Relaxed surfaces of TiWZn2Ir2Pt2 (P-4m2)

Miller indices refer to the conventional cell with roughly a = 3.9 Å, c = 7.5 Å. A slab's termination, or an adsorbate's site, needn't be the most stable one. Unless it was free, the lattice is the bulk crystal's, which may come from another functional.

A (112) slab (10 Ir, 10 Pt, 5 Ti, 5 W and 10 Zn atoms), relaxed in r2SCAN:
40
Lattice="5.5956 0 0 0 9.2923 0 0 0 23.776" pbc="T T F"
Zn 2.76 1.421 7.078
Zn 2.826 6.086 7.22
Pt 1.46 3.763 7.425
Pt 1.35 8.421 7.432
Ir 4.161 3.74 7.491
Ti 0.014 6.004 7.508
Ir 4.141 8.529 7.548
W 5.567 1.477 7.588
Ir 1.431 1.841 9.63
Zn 0.025 4.218 9.636
Ti 2.81 4.291 9.588
Pt 4.19 6.514 9.63
W 2.824 8.899 9.589
Pt 4.163 1.962 9.721
Ir 1.402 6.62 9.691
Zn 0.022 8.874 9.679
Ir 4.204 0.163 11.831
Pt 1.413 4.833 11.838
Pt 1.413 0.273 11.938
Ti 0.01 2.553 11.888
Zn 2.796 2.553 11.888
Ir 4.204 4.944 11.945
W 0.003 7.199 11.888
Zn 2.802 7.199 11.888
Zn 0.025 0.889 14.14
Pt 4.163 3.144 14.055
Ir 1.431 3.265 14.146
Zn 0.022 5.525 14.097
Ir 1.402 7.779 14.085
Pt 4.19 7.885 14.146
Ti 2.81 0.815 14.188
W 2.824 5.5 14.187
W 5.567 3.63 16.188
Ir 4.141 5.869 16.228
Ir 4.161 1.366 16.285
Pt 1.35 5.977 16.344
Ti 0.014 8.395 16.268
Pt 1.46 1.343 16.351
Zn 2.826 8.313 16.556
Zn 2.76 3.685 16.698

A (113) slab (24 Ir, 24 Pt, 12 Ti, 12 W and 24 Zn atoms, net moment 1.5 μB), relaxed in r2SCAN:
96
Lattice="5.5956 0 0 0 22.4041 0 0 0 25.8572" pbc="T T F"
Pt 1.48 3.149 7.533
Zn 2.775 0.838 7.558
Ti 0.016 1.048 7.722
Zn 2.875 5.366 7.686
Ir 4.147 3.073 7.87
Pt 4.154 13.889 7.947
Zn 5.542 16.078 7.92
Ir 1.353 13.915 8.052
W 0.096 5.117 8.47
W 2.723 15.94 8.662
Pt 1.519 7.294 8.807
Zn 2.897 9.5 8.84
Ir 4.219 7.248 8.851
Pt 4.205 18.129 8.898
Zn 5.578 20.351 8.942
Ir 1.307 18.11 8.965
Ti 0.05 9.366 9.276
Ti 2.732 20.225 9.325
Pt 4.127 0.014 9.605
Ir 1.328 0.194 9.708
Pt 1.445 11.495 9.685
Ir 4.213 11.575 9.839
W 2.762 2.43 9.878
Zn 5.589 2.51 10.026
W 0.009 13.745 10.073
Zn 2.806 13.706 10.253
Ir 1.447 4.725 10.509
Pt 4.143 4.775 10.525
Ir 4.208 15.917 10.736
Pt 1.349 16.002 10.843
Zn 0.067 7.045 11.001
Ti 2.871 7.08 11.01
Zn 2.772 18.207 11.214
Ti 5.551 18.275 11.156
Pt 4.233 9.291 11.458
Ir 1.471 9.373 11.562
Pt 1.326 20.447 11.565
Ir 4.141 20.516 11.666
Zn 2.75 0.363 11.934
W 5.529 0.375 11.976
Zn 0.073 11.603 11.996
W 2.866 11.607 12.061
Ir 4.145 2.572 12.231
Pt 1.377 2.667 12.364
Ir 1.436 13.795 12.497
Pt 4.244 13.881 12.586
Ti 0.003 4.918 12.773
Zn 2.804 4.894 12.805
Zn 0.007 16.134 13.052
Ti 2.801 16.11 13.084
Pt 1.446 7.147 13.271
Ir 4.234 7.233 13.36
Pt 4.175 18.361 13.493
Ir 1.347 18.457 13.627
W 0.068 9.421 13.797
Zn 2.871 9.425 13.862
W 2.731 20.653 13.881
Zn 5.548 20.666 13.923
Ir 1.343 0.512 14.192
Pt 4.124 0.581 14.293
Ir 4.269 11.656 14.295
Pt 1.435 11.737 14.4
Zn 5.57 2.822 14.643
Ti 2.753 2.753 14.701
Ti 0.073 13.949 14.847
Zn 2.865 13.983 14.857
Pt 4.147 5.027 15.014
Ir 1.41 5.111 15.121
Pt 1.345 16.253 15.332
Ir 4.245 16.303 15.348
Zn 0.009 7.322 15.604
W 2.807 7.283 15.784
Zn 2.791 18.518 15.832
Ir 1.415 9.453 16.018
W 5.56 18.599 15.979
Ir 4.126 20.834 16.15
Pt 4.243 9.533 16.173
Pt 1.329 21.014 16.253
Ti 5.53 0.803 16.532
Ti 2.848 11.662 16.581
Zn 2.78 0.678 16.915
Ir 4.105 2.918 16.892
Pt 1.407 2.899 16.959
Zn 0.099 11.528 17.017
Ir 1.421 13.781 17.006
Pt 4.316 13.735 17.051
W 5.521 5.088 17.195
W 2.894 15.911 17.387
Ir 4.151 7.113 17.805
Zn 2.744 4.95 17.938
Pt 1.357 7.139 17.91
Ir 1.349 17.955 17.987
Ti 2.814 19.98 18.136
Zn 0.077 15.662 18.171
Pt 4.277 17.879 18.324
Zn 5.573 20.191 18.299

A (102) slab (8 Ir, 8 Pt, 4 Ti, 4 W and 8 Zn atoms, net moment 1.1 μB), relaxed in r2SCAN with the first 16 atoms held:
32
Lattice="3.9567 0 0 0 10.847 0 0 0 24.2114" pbc="T T F"
Pt 1.978 0.964 10.124
Zn 1.978 3.631 10.076
Ir 1.978 6.4 10.138
W 1.978 9.054 10.076
Ti 0 2.187 11.429
Pt 0 4.854 11.381
Zn 0 7.611 11.429
Ir 0 10.265 11.368
Zn 1.978 0.744 12.782
Ir 1.978 3.513 12.844
W 1.978 6.168 12.782
Pt 1.978 8.925 12.831
Pt 0 1.967 14.087
Zn 0 4.724 14.135
Ir 0 7.378 14.074
Ti 0 10.148 14.135
Zn 1.978 6.538 7.283
W 1.978 1.127 7.516
Pt 1.978 3.969 7.521
Ir 1.978 9.323 7.646
Ir 0 2.229 8.508
Pt 0 7.672 8.585
Ti 0 5.081 8.66
Zn 0 10.472 8.674
Ir 1.978 0.629 15.504
Zn 1.978 8.725 15.545
W 1.978 3.197 15.6
Pt 1.978 6.032 15.631
Ir 0 4.258 16.626
Ti 0 7.197 16.616
Pt 0 9.893 16.636
Zn 0 1.692 16.927

A (111) slab (16 Ir, 16 Pt, 8 Ti, 8 W and 16 Zn atoms), relaxed in r2SCAN:
64
Lattice="5.5956 0 0 0 15.8574 0 0 0 25.2113" pbc="T T F"
Zn 2.786 15.75 7.415
Ti 0.003 15.661 7.586
Ir 1.384 5.422 8.13
Pt 4.327 5.463 8.108
Pt 1.466 13.629 8.1
Zn 5.564 3.207 8.202
Ir 4.182 13.681 8.18
Zn 2.798 11.361 8.288
Zn 2.867 7.462 8.478
W 2.743 3.507 8.797
W 5.574 11.55 8.86
Pt 4.156 1.229 9.212
Ir 1.36 1.296 9.262
Pt 1.365 9.336 9.308
Ir 4.188 9.454 9.387
Ti 0.05 7.051 9.889
Ti 2.8 14.899 10.018
Zn 0.001 14.833 10.115
Ir 4.231 4.56 10.633
Pt 1.393 4.735 10.686
Ir 1.442 12.557 10.711
Pt 4.179 12.688 10.778
W 5.547 2.442 11.223
Zn 2.755 2.44 11.314
W 2.809 10.402 11.252
Zn 0.013 10.422 11.397
Pt 4.198 8.106 11.835
Pt 1.386 0.208 11.94
Ir 1.407 8.24 11.902
Ir 4.17 0.355 11.98
Ti 2.806 6.001 12.449
Zn 5.59 5.96 12.521
Zn 2.792 13.877 12.69
Ti 0.008 13.836 12.762
Ir 1.373 3.624 13.231
Pt 4.184 3.772 13.271
Ir 4.205 11.597 13.31
Pt 1.4 11.731 13.376
Zn 2.811 9.415 13.814
Zn 5.552 1.54 13.897
W 2.749 1.538 13.989
W 0.011 9.435 13.959
Pt 1.381 7.149 14.433
Ir 4.24 7.28 14.501
Pt 4.191 15.102 14.525
Ir 1.433 15.277 14.579
Zn 2.799 5.004 15.096
Ti 0.002 4.938 15.194
Ti 2.848 12.787 15.323
Ir 1.39 10.383 15.824
Ir 4.158 2.684 15.949
Pt 4.163 10.501 15.903
Pt 1.359 2.751 16
W 5.541 0.473 16.414
W 2.776 8.287 16.351
Zn 0.069 12.375 16.733
Zn 0 8.476 16.923
Zn 2.767 0.772 17.009
Ir 1.385 6.156 17.031
Pt 4.263 6.208 17.111
Pt 1.529 14.374 17.104
Ir 4.182 14.416 17.081
Ti 2.801 4.176 17.625
Zn 5.584 4.087 17.797
